Relaxed structures: R-3m Y2C(0001) on C2/m NbTe2(20-1)

6 cells of Y2C(0001) on 2 of NbTe2(20-1), with [2-1-10] along [010]; the film is strained by +3.8% and +1.9% in the plane and −1.8% along its normal. The learned potential PET-MAD placed the film on the substrate, for up to three pairs of terminations. DFT then relaxed up to 6 Å on each side of the interface, with the rest of the substrate held and the rest of the film rigid, and the same atoms of each slab alone.

The interface (12 C, 12 Nb, 24 Te and 24 Y atoms), relaxed in r2SCAN+rVV10:
72
Lattice="-7.3566 0 0 1.8391 -9.7356 0 0 0 34.56" pbc="T T F"
Te -5.518 -1.142 6.531
Te -1.84 -1.142 6.531
Te -3.683 -4.24 6.568
Te -0.005 -4.24 6.568
Te -5.521 -7.592 7.056
Te -1.843 -7.592 7.056
Nb -3.676 -0.468 8.447
Nb 0.002 -0.468 8.447
Nb -5.524 -3.236 8.495
Nb -1.845 -3.236 8.495
Nb -3.682 -6.013 8.567
Nb -0.003 -6.013 8.567
Te -3.682 -8.621 9.922
Te -0.004 -8.621 9.922
Te -3.682 -2.27 10.413
Te -0.003 -2.27 10.413
Te -5.52 -5.327 10.47
Te -1.842 -5.327 10.47
Te -5.504 -7.67 13.152
Te -5.519 -1.013 13.23
Te -1.811 -7.616 13.382
Te -1.825 -0.975 13.352
Te -3.684 -4.431 13.67
Te 0.026 -4.294 13.867
Nb -5.369 -9.568 15.208
Nb -3.823 -6.956 15.169
Nb 0.212 -6.869 15.156
Nb -2.049 -2.853 15.22
Nb -5.277 -2.803 15.216
Nb -3.785 -0.136 15.205
Te -5.455 -5.366 16.923
Te -1.826 -5.442 16.853
Te 0.02 -2.127 17.039
Te 0.035 -8.735 17.093
Te -3.632 -8.717 17.194
Te -3.658 -2.057 17.244
Y -3.645 -6.456 19.338
Y 0.028 -6.474 19.314
Y -5.506 -3.254 19.388
Y -1.797 -3.272 19.37
Y -7.334 -0.027 19.437
Y -1.802 -9.723 19.488
C -5.49 -7.562 20.684
C -1.802 -7.546 20.696
C -3.65 -4.329 20.67
C 0.028 -4.34 20.657
C -5.492 -1.091 20.73
C -1.804 -1.099 20.724
Y -3.659 -8.615 22.041
Y 0.039 -8.613 22.041
Y -5.493 -5.414 22.007
Y -1.81 -5.408 22.009
Y -3.648 -2.18 22.045
Y 0.025 -2.172 22.049
Y -5.492 -7.512 25.363
Y -1.814 -7.512 25.363
Y -3.653 -4.266 25.363
Y 0.025 -4.266 25.363
Y -5.492 -1.021 25.363
Y -1.814 -1.021 25.363
C -3.648 -8.589 26.737
C 0.031 -8.589 26.737
C -5.487 -5.344 26.737
C -1.808 -5.344 26.737
C -3.648 -2.099 26.737
C 0.031 -2.099 26.737
Y -5.489 -9.67 27.981
Y -1.81 -9.67 27.981
Y -3.649 -6.425 27.981
Y 0.029 -6.425 27.981
Y -5.489 -3.18 27.981
Y -1.81 -3.18 27.981

The strained slab of R-3m Y2C(0001) alone (12 C and 24 Y atoms), relaxed in r2SCAN+rVV10:
36
Lattice="-7.3566 0 0 1.8391 -9.7356 0 0 0 21.6" pbc="T T F"
Y -3.675 -6.505 6.588
Y 0.003 -6.504 6.588
Y -5.515 -3.259 6.588
Y -1.836 -3.259 6.588
Y -3.675 -0.014 6.588
Y 0.003 -0.014 6.588
C -5.51 -7.591 7.73
C -1.831 -7.591 7.73
C -3.671 -4.346 7.73
C 0.008 -4.346 7.73
C -5.51 -1.101 7.73
C -1.831 -1.101 7.729
Y -3.674 -8.658 9.195
Y 0.005 -8.658 9.195
Y -5.513 -5.413 9.195
Y -1.835 -5.413 9.195
Y -3.674 -2.168 9.195
Y 0.005 -2.168 9.195
Y -5.517 -7.532 12.476
Y -1.839 -7.532 12.476
Y -3.678 -4.287 12.476
Y 0.001 -4.287 12.476
Y -5.517 -1.042 12.476
Y -1.839 -1.042 12.476
C -3.672 -8.61 13.85
C 0.006 -8.61 13.85
C -5.511 -5.365 13.85
C -1.833 -5.365 13.85
C -3.672 -2.119 13.85
C 0.006 -2.119 13.85
Y -5.513 -9.691 15.094
Y -1.835 -9.691 15.094
Y -3.674 -6.446 15.094
Y 0.005 -6.446 15.094
Y -5.513 -3.2 15.094
Y -1.835 -3.2 15.094
